Relaxed structures from a DFT study of S substituting for Si at the coincidence interface of tetragonal WSi2(110) with N-terminated TiN(111)

They can include metastable forms and reference structures, such as a clean host or a free molecule. Learned potentials proposed many of the starting structures, and made any amorphous part.

A periodic cell (N36SSi51Ti27W26), relaxed in r2SCAN with the first 30 atoms held:
141
Lattice="9.0291 0 0 4.4596 7.8509 0 0.211 0.8546 23.8092" pbc="T T T"
Ti 1.488 0.871 19.346
Ti 7.527 0.857 19.289
Ti 6.018 3.502 19.304
Ti 9.008 3.496 19.255
Ti 4.458 6.132 19.273
Ti 7.488 6.1 19.286
Ti 10.525 6.139 19.298
Ti 4.536 0.872 19.383
Ti 3.003 3.52 19.427
N 1.38 2.684 20.333
N 7.472 7.735 20.333
N 4.603 2.68 20.39
N 3.004 5.223 20.354
N 8.992 5.24 20.44
N 4.514 7.879 20.362
N 10.48 7.886 20.368
N 7.53 2.649 20.507
N 6.009 5.255 20.503
W 7.517 4.397 21.996
Si 5.136 3.008 22.128
Si 9.947 2.996 22.067
Si 9.708 5.662 22.109
Si 7.502 7.181 22.072
Si 7.518 1.8 22.158
Si 5.261 5.669 22.156
W 2.986 4.462 22.406
W 5.163 8.274 22.364
W 9.798 8.267 22.392
Si 12.005 7.001 22.517
Si 2.984 1.752 22.559
Si 8.385 4.16 0.609
W 8.422 1.566 0.739
Si 1.635 2.89 0.746
Si 6.189 2.882 0.669
W 6.147 5.474 0.738
Si 8.407 6.77 0.742
Si 1.651 0.241 0.817
Si 6.178 0.263 0.751
W 3.932 1.568 0.809
Si 3.906 4.167 0.756
W 10.647 5.479 0.815
Si 3.895 6.802 0.791
Si 2.812 0.914 3.032
Si 7.325 0.919 2.997
Si 5.047 2.215 3.028
Si 9.541 2.211 3.009
W 2.778 3.516 3.039
W 7.293 3.522 3.02
Si 5.043 4.834 2.993
Si 9.54 4.828 3.019
Si 7.264 6.124 3.001
Si 11.766 6.125 3.025
W 5.005 7.445 3.041
W 9.519 7.451 3.038
Si 1.662 0.245 5.299
Si 6.182 0.246 5.284
W 8.441 1.548 5.301
W 3.927 1.565 5.298
Si 1.664 2.871 5.294
Si 6.184 2.873 5.281
Si 3.893 4.166 5.287
Si 8.409 4.166 5.29
W 6.146 5.491 5.293
W 10.669 5.478 5.307
Si 3.886 6.791 5.287
Si 8.415 6.799 5.274
Si 2.83 0.918 7.538
Si 5.029 4.829 7.54
Si 7.304 6.147 7.505
W 9.527 7.439 7.542
Si 7.31 0.902 7.563
Si 5.05 2.204 7.588
Si 9.562 2.229 7.573
W 2.779 3.517 7.577
W 7.304 3.507 7.562
Si 9.546 4.826 7.607
Si 11.781 6.124 7.595
W 5.029 7.495 7.625
W 6.117 5.535 9.638
W 3.933 1.51 9.822
W 8.427 1.522 9.798
Si 6.171 2.838 9.842
Si 3.938 4.148 9.826
Si 10.632 8.095 9.808
Si 1.696 2.869 9.923
Si 8.284 4.249 9.85
W 10.635 5.476 9.877
Si 3.806 6.767 9.864
Si 8.445 6.763 9.861
S 6.088 8.049 9.886
Si 5.291 4.985 11.782
W 9.351 3.501 11.986
W 3.041 3.62 12.114
Si 8.157 1.172 12.169
Si 4.335 0.88 12.256
Si 10.44 6.112 12.252
N 10.265 7.788 12.96
N 4.483 2.44 13.228
N 7.641 2.549 13.19
N 9.124 5.252 13.173
N 11.847 5.402 13.23
N 1.549 2.592 13.313
N 5.98 5.243 13.315
N 7.569 7.934 13.291
N 4.368 7.958 13.293
Ti 7.543 4.329 14.23
Ti 6.02 7.074 14.258
Ti 6.018 1.805 14.446
Ti 4.439 4.336 14.365
Ti 2.943 1.783 14.455
Ti 9.12 1.788 14.539
Ti 10.55 4.349 14.514
Ti 8.931 6.957 14.485
Ti 12.059 6.961 14.457
N 4.533 0.876 15.642
N 7.514 0.887 15.62
N 6.015 3.5 15.57
N 8.989 3.536 15.64
N 4.473 6.131 15.581
N 7.468 6.105 15.57
N 1.536 0.845 15.658
N 3.035 3.511 15.676
N 10.502 6.138 15.664
Ti 7.514 2.628 16.838
Ti 6.013 5.247 16.763
Ti 8.975 5.247 16.819
Ti 1.532 2.626 16.876
Ti 4.504 2.62 16.865
Ti 2.965 5.249 16.87
Ti 4.453 7.884 16.863
Ti 7.482 7.872 16.852
Ti 10.515 7.862 16.878
N 7.481 4.38 18.049
N 5.986 6.971 18.034
N 3.021 1.758 18.106
N 6.023 1.766 18.069
N 9.026 1.762 18.064
N 4.508 4.371 18.058
N 10.513 4.377 18.067
N 8.985 6.982 18.056
N 12.005 6.988 18.099

A periodic cell (N36SSi51Ti27W26), relaxed in r2SCAN with the first 30 atoms held:
141
Lattice="9.0291 0 0 4.4596 7.8509 0 0.211 0.8546 23.8092" pbc="T T T"
Ti 1.488 0.871 19.346
Ti 7.527 0.857 19.289
Ti 6.018 3.502 19.304
Ti 9.008 3.496 19.255
Ti 4.458 6.132 19.273
Ti 7.488 6.1 19.286
Ti 10.525 6.139 19.298
Ti 4.536 0.872 19.383
Ti 3.003 3.52 19.427
N 1.38 2.684 20.333
N 7.472 7.735 20.333
N 4.603 2.68 20.39
N 3.004 5.223 20.354
N 8.992 5.24 20.44
N 4.514 7.879 20.362
N 10.48 7.886 20.368
N 7.53 2.649 20.507
N 6.009 5.255 20.503
W 7.517 4.397 21.996
Si 5.136 3.008 22.128
Si 9.947 2.996 22.067
Si 9.708 5.662 22.109
Si 7.502 7.181 22.072
Si 7.518 1.8 22.158
Si 5.261 5.669 22.156
W 2.986 4.462 22.406
W 5.163 8.274 22.364
W 9.798 8.267 22.392
Si 12.005 7.001 22.517
Si 2.984 1.752 22.559
Si 8.386 4.16 0.607
W 8.424 1.565 0.74
Si 1.637 2.89 0.747
Si 6.191 2.881 0.672
W 6.149 5.473 0.74
Si 8.409 6.77 0.742
Si 1.653 0.241 0.819
Si 6.179 0.263 0.751
W 3.934 1.568 0.81
Si 3.908 4.166 0.756
W 10.648 5.479 0.814
Si 3.897 6.802 0.789
Si 2.818 0.914 3.032
Si 7.329 0.918 2.999
Si 5.049 2.213 3.036
Si 9.544 2.211 3.009
W 2.782 3.514 3.041
W 7.294 3.52 3.02
Si 5.046 4.833 2.995
Si 9.543 4.826 3.02
Si 7.268 6.121 3.001
Si 11.772 6.125 3.016
W 5.01 7.445 3.043
W 9.523 7.451 3.04
Si 1.673 0.245 5.294
Si 6.189 0.241 5.284
W 3.932 1.564 5.317
W 8.436 1.563 5.303
Si 1.67 2.866 5.298
Si 6.189 2.872 5.289
Si 3.897 4.165 5.29
Si 8.408 4.158 5.286
W 6.161 5.472 5.291
W 10.674 5.475 5.296
Si 3.896 6.793 5.295
Si 8.42 6.798 5.274
Si 5.041 4.823 7.543
Si 9.585 4.834 7.518
Si 7.296 6.16 7.5
W 5.008 7.449 7.543
Si 2.812 0.897 7.592
Si 7.321 0.898 7.566
Si 5.058 2.201 7.6
Si 9.573 2.2 7.583
W 2.78 3.516 7.595
W 7.344 3.513 7.631
Si 11.791 6.122 7.587
W 9.535 7.426 7.552
W 6.163 5.477 9.645
W 3.956 1.518 9.831
W 8.452 1.484 9.802
Si 3.914 4.178 9.826
Si 3.909 6.804 9.821
Si 8.386 6.865 9.84
Si 10.662 8.054 9.817
Si 1.738 2.718 9.939
Si 6.148 2.787 9.895
S 8.302 4.344 9.931
W 10.605 5.487 9.875
Si 6.122 8.031 9.857
Si 5.316 4.934 11.784
W 9.386 3.539 11.923
W 3.019 3.622 12.105
Si 8.206 1.191 12.165
Si 10.439 6.129 12.249
Si 4.336 0.895 12.265
N 10.258 7.797 12.968
N 4.471 2.451 13.236
N 7.66 2.556 13.181
N 9.123 5.257 13.159
N 11.849 5.413 13.213
N 1.526 2.59 13.316
N 5.981 5.234 13.316
N 7.565 7.939 13.287
N 4.377 7.964 13.301
Ti 7.539 4.326 14.251
Ti 6.021 7.072 14.252
Ti 6.015 1.808 14.441
Ti 4.441 4.335 14.382
Ti 2.925 1.792 14.454
Ti 10.543 4.35 14.486
Ti 8.93 6.962 14.483
Ti 12.06 6.964 14.452
Ti 9.099 1.78 14.568
N 4.529 0.877 15.642
N 7.508 0.887 15.621
N 6.014 3.5 15.573
N 8.99 3.541 15.642
N 4.472 6.132 15.58
N 7.465 6.108 15.569
N 1.534 0.849 15.656
N 3.023 3.513 15.674
N 10.502 6.138 15.66
Ti 7.508 2.632 16.839
Ti 6.012 5.248 16.759
Ti 8.976 5.249 16.815
Ti 7.476 7.873 16.849
Ti 1.53 2.633 16.876
Ti 4.504 2.623 16.862
Ti 2.961 5.251 16.871
Ti 4.456 7.88 16.862
Ti 10.518 7.87 16.872
N 7.481 4.382 18.05
N 5.986 6.971 18.036
N 3.022 1.759 18.105
N 6.021 1.767 18.069
N 9.023 1.763 18.064
N 4.505 4.372 18.057
N 10.512 4.38 18.068
N 8.986 6.984 18.055
N 12.002 6.989 18.099

A periodic cell (N36SSi51Ti27W26), relaxed in r2SCAN with the first 30 atoms held:
141
Lattice="9.0291 0 0 4.4596 7.8509 0 0.211 0.8546 23.8092" pbc="T T T"
Ti 1.488 0.871 19.346
Ti 7.527 0.857 19.289
Ti 6.018 3.502 19.304
Ti 9.008 3.496 19.255
Ti 4.458 6.132 19.273
Ti 7.488 6.1 19.286
Ti 10.525 6.139 19.298
Ti 4.536 0.872 19.383
Ti 3.003 3.52 19.427
N 1.38 2.684 20.333
N 7.472 7.735 20.333
N 4.603 2.68 20.39
N 3.004 5.223 20.354
N 8.992 5.24 20.44
N 4.514 7.879 20.362
N 10.48 7.886 20.368
N 7.53 2.649 20.507
N 6.009 5.255 20.503
W 7.517 4.397 21.996
Si 5.136 3.008 22.128
Si 9.947 2.996 22.067
Si 9.708 5.662 22.109
Si 7.502 7.181 22.072
Si 7.518 1.8 22.158
Si 5.261 5.669 22.156
W 2.986 4.462 22.406
W 5.163 8.274 22.364
W 9.798 8.267 22.392
Si 12.005 7.001 22.517
Si 2.984 1.752 22.559
Si 8.382 4.157 0.607
W 8.419 1.562 0.738
Si 1.633 2.887 0.745
Si 6.186 2.879 0.667
W 6.144 5.471 0.737
Si 8.405 6.768 0.741
Si 1.648 0.238 0.816
Si 6.176 0.261 0.751
W 3.93 1.566 0.808
Si 3.904 4.165 0.756
W 10.644 5.477 0.813
Si 3.892 6.799 0.79
Si 2.807 0.909 3.024
Si 7.32 0.915 2.997
Si 5.041 2.209 3.033
Si 9.536 2.207 3.005
W 2.773 3.511 3.037
W 7.288 3.517 3.016
Si 5.038 4.828 2.992
Si 9.536 4.824 3.018
Si 7.26 6.119 2.997
Si 11.761 6.12 3.022
W 5 7.441 3.042
W 9.515 7.446 3.037
Si 1.661 0.241 5.291
Si 6.175 0.237 5.28
W 3.915 1.556 5.296
W 8.425 1.565 5.303
Si 1.655 2.86 5.293
Si 6.182 2.869 5.279
Si 3.882 4.158 5.285
Si 8.406 4.163 5.279
W 6.154 5.466 5.287
W 10.66 5.468 5.305
Si 3.883 6.787 5.292
Si 8.407 6.792 5.274
Si 5.017 2.175 7.528
Si 5.004 4.827 7.513
Si 7.286 6.149 7.503
W 9.517 7.427 7.541
W 4.995 7.454 7.539
Si 2.795 0.893 7.599
Si 7.304 0.876 7.556
Si 9.557 2.204 7.582
W 2.765 3.501 7.582
W 7.273 3.475 7.639
Si 9.545 4.814 7.611
Si 11.772 6.116 7.587
W 6.114 5.487 9.624
W 3.977 1.524 9.822
W 8.428 1.514 9.797
Si 3.865 4.226 9.8
Si 3.908 6.821 9.813
Si 8.366 6.821 9.818
Si 10.654 8.018 9.834
Si 6.131 8.061 9.845
S 6.201 2.896 9.866
Si 8.366 4.335 9.863
W 10.641 5.493 9.886
Si 1.714 2.755 9.961
Si 5.256 5.052 11.8
W 9.358 3.522 11.989
W 3.066 3.625 12.101
Si 8.205 1.171 12.168
Si 4.358 0.889 12.261
Si 10.453 6.119 12.264
N 10.274 7.789 12.984
N 4.497 2.45 13.228
N 7.656 2.544 13.184
N 9.129 5.26 13.178
N 11.847 5.409 13.244
N 1.56 2.594 13.309
N 5.985 5.256 13.317
N 7.582 7.939 13.285
N 4.386 7.953 13.298
Ti 7.547 4.33 14.233
Ti 6.036 7.078 14.266
Ti 2.948 1.792 14.448
Ti 6.027 1.808 14.44
Ti 4.449 4.34 14.37
Ti 9.123 1.792 14.546
Ti 10.554 4.352 14.511
Ti 8.94 6.957 14.487
Ti 12.066 6.97 14.465
N 4.54 0.879 15.643
N 7.52 0.89 15.622
N 6.021 3.503 15.571
N 8.995 3.541 15.64
N 4.478 6.133 15.585
N 7.471 6.109 15.572
N 1.544 0.849 15.658
N 3.039 3.514 15.676
N 10.507 6.139 15.669
Ti 7.518 2.63 16.837
Ti 8.975 5.25 16.82
Ti 6.016 5.251 16.764
Ti 1.537 2.628 16.875
Ti 4.508 2.623 16.864
Ti 2.967 5.249 16.871
Ti 4.457 7.885 16.864
Ti 7.487 7.876 16.853
Ti 10.519 7.868 16.878
N 5.989 6.972 18.035
N 3.024 1.76 18.106
N 6.025 1.768 18.069
N 9.028 1.764 18.064
N 4.509 4.372 18.058
N 7.483 4.381 18.05
N 10.514 4.378 18.068
N 8.988 6.984 18.056
N 12.007 6.989 18.099

A periodic cell (N36SSi51Ti27W26), relaxed in r2SCAN with the first 30 atoms held:
141
Lattice="9.0291 0 0 4.4596 7.8509 0 0.211 0.8546 23.8092" pbc="T T T"
Ti 1.488 0.871 19.346
Ti 7.527 0.857 19.289
Ti 6.018 3.502 19.304
Ti 9.008 3.496 19.255
Ti 4.458 6.132 19.273
Ti 7.488 6.1 19.286
Ti 10.525 6.139 19.298
Ti 4.536 0.872 19.383
Ti 3.003 3.52 19.427
N 1.38 2.684 20.333
N 7.472 7.735 20.333
N 4.603 2.68 20.39
N 3.004 5.223 20.354
N 8.992 5.24 20.44
N 4.514 7.879 20.362
N 10.48 7.886 20.368
N 7.53 2.649 20.507
N 6.009 5.255 20.503
W 7.517 4.397 21.996
Si 5.136 3.008 22.128
Si 9.947 2.996 22.067
Si 9.708 5.662 22.109
Si 7.502 7.181 22.072
Si 7.518 1.8 22.158
Si 5.261 5.669 22.156
W 2.986 4.462 22.406
W 5.163 8.274 22.364
W 9.798 8.267 22.392
Si 12.005 7.001 22.517
Si 2.984 1.752 22.559
Si 8.379 4.159 0.606
W 8.416 1.564 0.736
Si 6.183 2.88 0.669
Si 10.659 2.889 0.744
W 6.141 5.473 0.736
Si 8.402 6.769 0.738
Si 1.646 0.241 0.816
Si 6.172 0.262 0.751
W 3.926 1.567 0.809
Si 3.9 4.166 0.754
W 10.641 5.478 0.812
Si 3.889 6.802 0.789
Si 2.803 0.911 3.028
Si 7.315 0.917 2.994
Si 5.034 2.212 3.03
Si 9.53 2.209 3.004
W 2.767 3.513 3.04
W 7.282 3.519 3.011
Si 5.03 4.831 2.988
Si 9.529 4.826 3.016
Si 7.254 6.121 2.999
Si 11.757 6.122 3.02
W 4.995 7.444 3.035
W 9.51 7.449 3.038
Si 1.653 0.244 5.286
Si 6.171 0.243 5.269
W 3.917 1.551 5.31
W 8.42 1.557 5.293
Si 1.65 2.866 5.291
Si 6.165 2.87 5.276
Si 3.875 4.161 5.288
Si 8.394 4.162 5.283
W 6.134 5.475 5.272
W 10.649 5.483 5.304
Si 3.873 6.789 5.291
Si 8.407 6.798 5.276
Si 5.007 4.823 7.54
Si 7.248 6.137 7.451
W 4.976 7.459 7.529
Si 2.774 0.901 7.586
Si 7.287 0.893 7.558
Si 5.023 2.196 7.589
Si 9.554 2.207 7.569
W 2.762 3.508 7.587
W 7.288 3.497 7.552
Si 9.54 4.804 7.589
Si 11.762 6.117 7.586
W 9.477 7.408 7.614
W 6.139 5.513 9.628
W 3.947 1.482 9.831
W 8.428 1.533 9.788
Si 6.159 2.856 9.843
Si 3.926 4.186 9.826
Si 8.313 4.15 9.815
Si 3.901 6.799 9.802
S 8.407 6.789 9.848
Si 1.717 2.776 9.937
W 10.625 5.501 9.876
Si 6.052 8.081 9.882
Si 10.71 8.11 9.853
Si 5.351 4.934 11.773
W 9.368 3.555 11.977
W 3.039 3.626 12.102
Si 8.221 1.199 12.16
Si 4.36 0.905 12.284
Si 10.486 6.121 12.272
N 10.279 7.794 12.983
N 4.49 2.454 13.239
N 7.662 2.557 13.191
N 9.145 5.267 13.175
N 11.879 5.408 13.227
N 1.552 2.592 13.314
N 5.994 5.239 13.316
N 7.584 7.939 13.291
N 4.388 7.97 13.295
Ti 7.553 4.33 14.248
Ti 6.035 7.075 14.251
Ti 4.452 4.341 14.376
Ti 2.948 1.788 14.461
Ti 6.039 1.81 14.451
Ti 10.564 4.353 14.511
Ti 8.945 6.959 14.485
Ti 12.074 6.976 14.46
Ti 9.129 1.793 14.552
N 4.541 0.878 15.646
N 7.524 0.891 15.623
N 6.024 3.504 15.575
N 9 3.543 15.646
N 4.484 6.135 15.582
N 7.476 6.11 15.574
N 1.546 0.847 15.658
N 3.042 3.514 15.677
N 10.513 6.141 15.666
Ti 7.519 2.631 16.84
Ti 8.983 5.249 16.82
Ti 6.019 5.251 16.762
Ti 1.539 2.632 16.875
Ti 4.511 2.625 16.866
Ti 2.971 5.251 16.871
Ti 4.462 7.885 16.862
Ti 7.487 7.875 16.854
Ti 10.521 7.867 16.876
N 5.99 6.972 18.036
N 3.026 1.76 18.107
N 6.027 1.768 18.07
N 9.03 1.763 18.065
N 4.512 4.373 18.059
N 7.486 4.382 18.05
N 10.518 4.38 18.068
N 8.99 6.984 18.057
N 12.008 6.989 18.1

A periodic cell (N36SSi51Ti27W26), relaxed in r2SCAN with the first 30 atoms held:
141
Lattice="9.0291 0 0 4.4596 7.8509 0 0.211 0.8546 23.8092" pbc="T T T"
Ti 1.488 0.871 19.346
Ti 7.527 0.857 19.289
Ti 6.018 3.502 19.304
Ti 9.008 3.496 19.255
Ti 4.458 6.132 19.273
Ti 7.488 6.1 19.286
Ti 10.525 6.139 19.298
Ti 4.536 0.872 19.383
Ti 3.003 3.52 19.427
N 1.38 2.684 20.333
N 7.472 7.735 20.333
N 4.603 2.68 20.39
N 3.004 5.223 20.354
N 8.992 5.24 20.44
N 4.514 7.879 20.362
N 10.48 7.886 20.368
N 7.53 2.649 20.507
N 6.009 5.255 20.503
W 7.517 4.397 21.996
Si 5.136 3.008 22.128
Si 9.947 2.996 22.067
Si 9.708 5.662 22.109
Si 7.502 7.181 22.072
Si 7.518 1.8 22.158
Si 5.261 5.669 22.156
W 2.986 4.462 22.406
W 5.163 8.274 22.364
W 9.798 8.267 22.392
Si 12.005 7.001 22.517
Si 2.984 1.752 22.559
Si 8.378 4.162 0.606
W 8.415 1.567 0.738
Si 6.183 2.884 0.673
Si 10.658 2.892 0.746
W 6.14 5.476 0.738
Si 8.401 6.773 0.742
Si 1.645 0.244 0.818
Si 6.172 0.266 0.752
W 3.926 1.571 0.809
Si 3.9 4.17 0.757
W 10.641 5.482 0.814
Si 3.888 6.805 0.789
Si 2.803 0.92 3.03
Si 7.315 0.923 2.998
Si 5.034 2.218 3.034
Si 9.529 2.217 3.006
W 2.767 3.519 3.037
W 7.28 3.525 3.02
Si 5.031 4.838 2.994
Si 9.526 4.831 3.016
Si 7.255 6.127 2.999
Si 11.755 6.13 3.026
W 4.995 7.45 3.041
W 9.508 7.457 3.038
Si 1.66 0.256 5.282
Si 6.165 0.251 5.281
W 3.908 1.572 5.311
W 8.427 1.56 5.304
Si 1.644 2.877 5.296
Si 6.17 2.88 5.283
Si 3.872 4.172 5.284
Si 8.393 4.171 5.294
W 6.137 5.494 5.288
W 10.648 5.48 5.291
Si 3.878 6.804 5.297
Si 8.4 6.803 5.277
Si 5.006 4.818 7.513
Si 11.736 6.126 7.527
Si 7.276 6.163 7.507
W 9.507 7.443 7.54
Si 2.784 0.909 7.601
Si 7.275 0.915 7.555
Si 5.03 2.21 7.592
Si 9.546 2.22 7.587
W 2.748 3.525 7.583
W 7.289 3.515 7.584
Si 9.528 4.831 7.622
W 4.947 7.458 7.593
W 6.087 5.524 9.623
W 3.948 1.529 9.838
W 8.431 1.484 9.793
Si 3.933 4.097 9.807
S 3.928 6.825 9.807
Si 8.379 6.798 9.815
Si 10.592 8.11 9.847
Si 1.695 2.785 9.944
Si 6.195 2.859 9.872
Si 8.309 4.299 9.863
W 10.641 5.518 9.872
Si 6.195 8.088 9.9
Si 5.4 4.811 11.778
W 9.369 3.532 11.965
W 3.044 3.622 12.119
Si 8.195 1.196 12.17
Si 4.349 0.884 12.269
Si 10.454 6.126 12.254
N 10.27 7.79 12.988
N 4.487 2.433 13.244
N 7.651 2.556 13.193
N 9.14 5.257 13.17
N 11.873 5.403 13.213
N 1.563 2.589 13.311
N 6.011 5.217 13.313
N 7.579 7.929 13.29
N 4.384 7.966 13.292
Ti 7.558 4.323 14.245
Ti 6.028 7.067 14.241
Ti 4.453 4.337 14.364
Ti 12.069 6.964 14.447
Ti 2.953 1.778 14.463
Ti 6.03 1.798 14.454
Ti 9.14 1.797 14.535
Ti 10.563 4.349 14.505
Ti 8.944 6.955 14.491
N 4.54 0.872 15.648
N 7.525 0.885 15.621
N 6.024 3.497 15.576
N 9.002 3.535 15.644
N 4.484 6.129 15.574
N 7.475 6.104 15.572
N 1.543 0.84 15.655
N 3.044 3.511 15.676
N 10.514 6.136 15.664
Ti 7.523 2.625 16.839
Ti 6.019 5.245 16.761
Ti 8.987 5.243 16.819
Ti 1.537 2.626 16.877
Ti 4.511 2.619 16.866
Ti 2.973 5.25 16.867
Ti 4.46 7.88 16.86
Ti 7.487 7.869 16.854
Ti 10.518 7.86 16.879
N 7.486 4.379 18.049
N 5.989 6.969 18.034
N 3.026 1.757 18.106
N 6.028 1.766 18.069
N 9.031 1.761 18.064
N 4.511 4.37 18.058
N 10.519 4.376 18.067
N 8.989 6.981 18.057
N 12.009 6.987 18.098

A periodic cell (N36SSi51Ti27W26), relaxed in r2SCAN with the first 30 atoms held:
141
Lattice="9.0291 0 0 4.4596 7.8509 0 0.211 0.8546 23.8092" pbc="T T T"
Ti 1.488 0.871 19.346
Ti 7.527 0.857 19.289
Ti 6.018 3.502 19.304
Ti 9.008 3.496 19.255
Ti 4.458 6.132 19.273
Ti 7.488 6.1 19.286
Ti 10.525 6.139 19.298
Ti 4.536 0.872 19.383
Ti 3.003 3.52 19.427
N 1.38 2.684 20.333
N 7.472 7.735 20.333
N 4.603 2.68 20.39
N 3.004 5.223 20.354
N 8.992 5.24 20.44
N 4.514 7.879 20.362
N 10.48 7.886 20.368
N 7.53 2.649 20.507
N 6.009 5.255 20.503
W 7.517 4.397 21.996
Si 5.136 3.008 22.128
Si 9.947 2.996 22.067
Si 9.708 5.662 22.109
Si 7.502 7.181 22.072
Si 7.518 1.8 22.158
Si 5.261 5.669 22.156
W 2.986 4.462 22.406
W 5.163 8.274 22.364
W 9.798 8.267 22.392
Si 12.005 7.001 22.517
Si 2.984 1.752 22.559
Si 8.376 4.17 0.61
W 8.413 1.576 0.735
Si 6.179 2.892 0.675
Si 10.655 2.9 0.748
W 6.138 5.485 0.737
Si 8.398 6.78 0.745
Si 1.642 0.253 0.82
Si 6.169 0.273 0.753
W 3.923 1.579 0.808
Si 3.897 4.177 0.759
W 10.638 5.489 0.813
Si 3.884 6.813 0.792
Si 2.796 0.932 3.034
Si 7.308 0.936 3
Si 5.029 2.232 3.037
Si 9.524 2.231 3.01
W 2.761 3.533 3.036
W 7.275 3.539 3.013
Si 9.522 4.846 3.024
Si 5.025 4.852 2.999
Si 7.249 6.142 3.005
Si 11.75 6.143 3.028
W 4.989 7.463 3.039
W 9.503 7.469 3.037
Si 1.647 0.276 5.296
Si 6.158 0.27 5.287
W 3.901 1.592 5.305
W 8.411 1.588 5.291
Si 1.638 2.895 5.297
Si 6.16 2.9 5.284
Si 3.868 4.192 5.295
Si 8.384 4.192 5.297
W 6.131 5.507 5.285
W 10.644 5.499 5.299
Si 3.865 6.82 5.298
Si 8.389 6.823 5.284
Si 5.007 4.867 7.539
Si 7.261 6.185 7.526
W 4.976 7.495 7.535
W 9.499 7.468 7.543
Si 2.776 0.932 7.604
Si 7.28 0.937 7.561
Si 5.016 2.232 7.59
Si 9.532 2.245 7.579
W 2.743 3.543 7.595
W 7.273 3.547 7.57
Si 9.52 4.856 7.612
Si 11.749 6.161 7.584
W 6.066 5.559 9.679
W 3.934 1.541 9.844
W 8.402 1.568 9.799
Si 3.87 4.232 9.775
Si 8.347 6.834 9.839
Si 3.876 6.853 9.806
Si 10.625 8.091 9.807
Si 1.686 2.773 9.943
Si 6.152 2.85 9.872
Si 8.281 4.303 9.855
W 10.613 5.523 9.879
Si 6.077 8.069 9.878
S 5.532 4.533 11.756
W 9.371 3.526 11.978
W 3.068 3.604 12.122
Si 8.185 1.179 12.157
Si 4.346 0.886 12.262
Si 10.464 6.118 12.253
N 10.284 7.789 12.975
N 7.669 2.543 13.201
N 9.149 5.252 13.178
N 11.896 5.383 13.201
N 4.468 2.42 13.271
N 1.59 2.595 13.288
N 5.975 5.188 13.268
N 7.58 7.916 13.283
N 4.387 7.963 13.286
Ti 7.568 4.325 14.243
Ti 6.03 7.045 14.206
Ti 6.037 1.795 14.446
Ti 4.451 4.335 14.409
Ti 12.078 6.951 14.435
Ti 2.96 1.759 14.484
Ti 9.147 1.79 14.524
Ti 10.57 4.345 14.515
Ti 8.949 6.943 14.481
N 4.544 0.864 15.646
N 7.53 0.879 15.616
N 6.028 3.489 15.576
N 9.007 3.525 15.643
N 4.488 6.125 15.572
N 7.471 6.095 15.556
N 1.54 0.831 15.654
N 3.039 3.497 15.685
N 10.519 6.132 15.66
Ti 7.525 2.62 16.837
Ti 6.022 5.238 16.759
Ti 8.983 5.239 16.812
Ti 7.484 7.854 16.846
Ti 1.542 2.625 16.877
Ti 4.509 2.612 16.872
Ti 2.973 5.243 16.869
Ti 4.466 7.873 16.853
Ti 10.518 7.855 16.875
N 7.486 4.377 18.048
N 5.989 6.964 18.034
N 3.024 1.751 18.107
N 6.031 1.761 18.068
N 9.031 1.756 18.06
N 4.513 4.368 18.059
N 10.518 4.373 18.068
N 8.991 6.978 18.056
N 12.009 6.986 18.096
